Relaxed structures from a DFT study of one In atom on free-standing graphene with a 21.8° tilt boundary of pentagons and heptagons

They can include metastable forms and reference structures, such as a clean host or a free molecule. Learned potentials proposed many of the starting structures, and made any amorphous part.

A slab (C96In, net moment 0.3 μB), relaxed in r2SCAN+rVV10:
97
Lattice="13.051 0 0 0 19.346 0 0 0 14" pbc="T T F"
C 1.502 0.02 5.823
C 2.887 0.011 5.829
C 8.02 0.008 5.822
C 9.408 0.009 5.824
C 5.09 0.727 5.826
C 11.612 0.73 5.818
C 3.739 1.113 5.828
C 10.261 1.112 5.821
C 0.944 1.398 5.817
C 7.47 1.391 5.816
C 6.075 1.718 5.817
C 12.6 1.722 5.814
C 3.252 2.385 5.817
C 9.776 2.385 5.813
C 1.838 2.528 5.813
C 8.363 2.525 5.811
C 5.602 3.09 5.81
C 12.127 3.091 5.807
C 4.208 3.418 5.809
C 10.732 3.418 5.806
C 1.379 3.875 5.805
C 7.904 3.873 5.803
C 6.52 4.166 5.803
C 13.046 4.167 5.803
C 3.736 4.744 5.801
C 10.261 4.743 5.799
C 2.315 4.944 5.8
C 8.839 4.943 5.798
C 6.056 5.519 5.797
C 12.581 5.52 5.797
C 4.672 5.812 5.796
C 11.197 5.813 5.795
C 1.842 6.269 5.795
C 8.367 6.268 5.792
C 0.448 6.596 5.794
C 6.974 6.595 5.792
C 4.213 7.16 5.792
C 10.739 7.16 5.791
C 2.8 7.302 5.791
C 9.324 7.302 5.788
C 6.5 7.967 5.79
C 13.026 7.967 5.791
C 5.106 8.293 5.791
C 11.632 8.293 5.791
C 2.314 8.572 5.787
C 8.839 8.573 5.785
C 0.961 8.958 5.788
C 7.486 8.958 5.787
C 3.166 9.675 5.785
C 4.553 9.675 5.79
C 9.691 9.676 5.786
C 11.077 9.676 5.791
C 0.962 10.393 5.788
C 7.487 10.395 5.79
C 2.313 10.779 5.786
C 8.838 10.781 5.79
C 5.108 11.059 5.795
C 11.633 11.06 5.797
C 6.5 11.386 5.797
C 13.025 11.384 5.796
C 2.802 12.048 5.794
C 9.324 12.051 5.8
C 4.215 12.193 5.798
C 10.738 12.193 5.803
C 0.449 12.755 5.801
C 6.974 12.759 5.805
C 1.845 13.082 5.8
C 8.367 13.086 5.808
C 4.675 13.54 5.806
C 11.195 13.54 5.809
C 6.058 13.835 5.81
C 12.579 13.829 5.808
C 2.323 14.405 5.807
C 8.839 14.412 5.815
C 3.74 14.611 5.808
C 10.257 14.612 5.816
C 6.521 15.19 5.816
C 13.044 15.183 5.807
C 1.385 15.477 5.807
C 7.903 15.485 5.819
C 4.213 15.938 5.815
C 10.724 15.939 5.819
C 5.605 16.268 5.819
C 12.12 16.267 5.814
C 1.847 16.833 5.811
C 8.36 16.834 5.821
C 3.261 16.976 5.82
C 9.771 16.977 5.821
C 6.077 17.642 5.822
C 12.594 17.651 5.806
C 0.945 17.979 5.819
C 7.467 17.969 5.822
C 3.742 18.249 5.827
C 10.258 18.25 5.822
C 5.09 18.634 5.826
C 11.608 18.641 5.816
In 0.53 16.694 8.215

A slab (C96In, net moment 0.5 μB), relaxed in r2SCAN+rVV10:
97
Lattice="13.051 0 0 0 19.346 0 0 0 14" pbc="T T F"
C 1.87 6.264 5.735
C 8.394 6.264 5.735
C 0.475 6.591 5.728
C 7.001 6.59 5.728
C 4.24 7.156 5.715
C 10.766 7.155 5.715
C 2.827 7.298 5.703
C 9.352 7.298 5.703
C 0.001 7.963 5.697
C 6.527 7.963 5.697
C 5.134 8.289 5.695
C 11.659 8.288 5.695
C 2.341 8.569 5.669
C 8.866 8.568 5.667
C 0.988 8.955 5.67
C 7.514 8.954 5.669
C 3.193 9.673 5.66
C 4.58 9.673 5.675
C 9.718 9.673 5.658
C 11.105 9.673 5.674
C 0.988 10.39 5.662
C 7.514 10.391 5.662
C 2.341 10.776 5.657
C 8.866 10.777 5.656
C 5.134 11.056 5.681
C 11.659 11.057 5.68
C 0.001 11.382 5.679
C 6.527 11.383 5.679
C 2.827 12.047 5.679
C 9.352 12.048 5.678
C 4.24 12.19 5.689
C 10.766 12.191 5.689
C 0.475 12.755 5.699
C 7.001 12.755 5.698
C 1.87 13.082 5.702
C 8.394 13.082 5.702
C 4.699 13.537 5.716
C 11.225 13.537 5.718
C 6.083 13.832 5.724
C 12.609 13.83 5.726
C 2.344 14.405 5.738
C 8.867 14.408 5.741
C 3.763 14.607 5.743
C 10.287 14.608 5.749
C 6.097 1.711 5.849
C 3.279 2.379 5.844
C 1.867 2.524 5.836
C 5.628 3.085 5.823
C 12.159 3.084 5.841
C 4.235 3.413 5.817
C 10.758 3.413 5.836
C 1.407 3.869 5.805
C 7.93 3.868 5.808
C 0.024 4.163 5.801
C 6.546 4.161 5.795
C 3.763 4.739 5.78
C 10.287 4.738 5.786
C 2.344 4.941 5.774
C 8.867 4.938 5.778
C 6.083 5.514 5.758
C 12.609 5.516 5.761
C 4.699 5.809 5.75
C 11.225 5.809 5.753
C 0.024 15.183 5.766
C 6.546 15.185 5.761
C 1.407 15.477 5.771
C 7.93 15.478 5.774
C 4.235 15.933 5.784
C 10.758 15.933 5.802
C 5.628 16.261 5.793
C 12.159 16.261 5.811
C 1.867 16.822 5.81
C 8.389 16.826 5.826
C 3.279 16.966 5.819
C 6.097 17.635 5.831
C 0.973 17.956 5.842
C 7.492 17.965 5.847
C 1.526 0 5.865
C 2.909 0 5.873
C 8.033 0 5.889
C 9.433 -0.001 5.944
C 5.111 0.722 5.867
C 11.647 0.719 5.935
C 3.763 1.106 5.872
C 10.286 1.107 5.941
C 0.973 1.39 5.857
C 7.492 1.38 5.862
C 12.64 1.723 5.878
C 9.799 2.386 5.881
C 8.389 2.52 5.852
C 9.799 16.959 5.855
C 12.64 17.623 5.859
C 3.763 18.239 5.86
C 10.286 18.238 5.929
C 5.111 18.624 5.86
C 11.647 18.625 5.927
In 10.785 19.333 8.344

A slab (C96In, net moment 1 μB), relaxed in r2SCAN+rVV10:
97
Lattice="13.051 0 0 0 19.346 0 0 0 14" pbc="T T F"
C 1.061 16.735 5.394
C 12.779 16.436 5.479
In 0.242 18.666 5.526
C 1.944 16.375 6.431
C 12.125 15.83 6.544
C 11.559 18.911 6.6
C 1.522 0.438 6.718
C 3.265 16.888 6.804
C 3.673 18.245 6.85
C 10.279 18.321 6.829
C 2.849 0.121 6.929
C 9.825 16.984 6.94
C 10.723 15.83 6.952
C 11.557 0.892 7.085
C 1.429 15.244 7.123
C 0.954 1.661 7.188
C 0.025 14.966 7.176
C 5.023 18.623 7.196
C 9.409 0.033 7.263
C 12.577 1.89 7.284
C 4.21 15.92 7.28
C 8.405 16.847 7.271
C 6.054 17.646 7.32
C 8.025 0.015 7.443
C 3.707 1.144 7.391
C 10.218 1.173 7.43
C 5.6 16.267 7.398
C 7.467 17.976 7.357
C 5.047 0.72 7.456
C 10.268 14.6 7.49
C 7.93 15.505 7.506
C 3.242 2.43 7.635
C 1.847 2.684 7.593
C 3.757 14.598 7.613
C 6.537 15.213 7.605
C 7.452 1.389 7.684
C 6.046 1.699 7.702
C 12.107 3.18 7.701
C 12.595 13.757 7.733
C 2.349 14.325 7.661
C 8.851 14.423 7.667
C 9.748 2.407 7.757
C 8.335 2.535 7.848
C 11.201 13.525 7.772
C 6.079 13.865 7.842
C 5.586 3.086 7.9
C 4.199 3.434 7.9
C 10.709 3.459 7.869
C 1.377 3.978 7.889
C 13.036 4.242 7.921
C 4.692 13.569 7.903
C 7.885 3.88 8.035
C 6.989 12.797 8.029
C 8.382 13.12 7.963
C 6.503 4.167 8.062
C 3.733 4.766 8.097
C 10.246 4.764 8.1
C 2.319 5.011 8.112
C 10.742 12.217 8.09
C 0.462 12.744 8.091
C 1.864 13.075 8.072
C 8.823 4.959 8.157
C 6.049 5.529 8.202
C 12.573 5.57 8.157
C 4.669 5.831 8.232
C 11.187 5.845 8.207
C 6.512 11.429 8.226
C 9.328 12.082 8.153
C 4.231 12.235 8.192
C 1.845 6.318 8.307
C 8.36 6.285 8.295
C 0.447 6.639 8.315
C 6.968 6.609 8.304
C 10.733 7.187 8.342
C 5.121 11.102 8.293
C 11.639 11.087 8.274
C 13.035 11.403 8.321
C 2.823 12.075 8.321
C 4.216 7.183 8.367
C 2.806 7.342 8.448
C 9.317 7.33 8.389
C 6.5 7.99 8.374
C 13.028 8.005 8.43
C 5.112 8.319 8.393
C 11.634 8.325 8.393
C 7.484 8.993 8.434
C 11.077 9.711 8.4
C 7.488 10.432 8.367
C 8.845 10.823 8.369
C 8.838 8.604 8.474
C 4.564 9.715 8.451
C 9.692 9.715 8.454
C 0.975 10.428 8.537
C 2.328 8.608 8.606
C 0.972 8.996 8.567
C 3.184 9.716 8.605
C 2.334 10.823 8.564
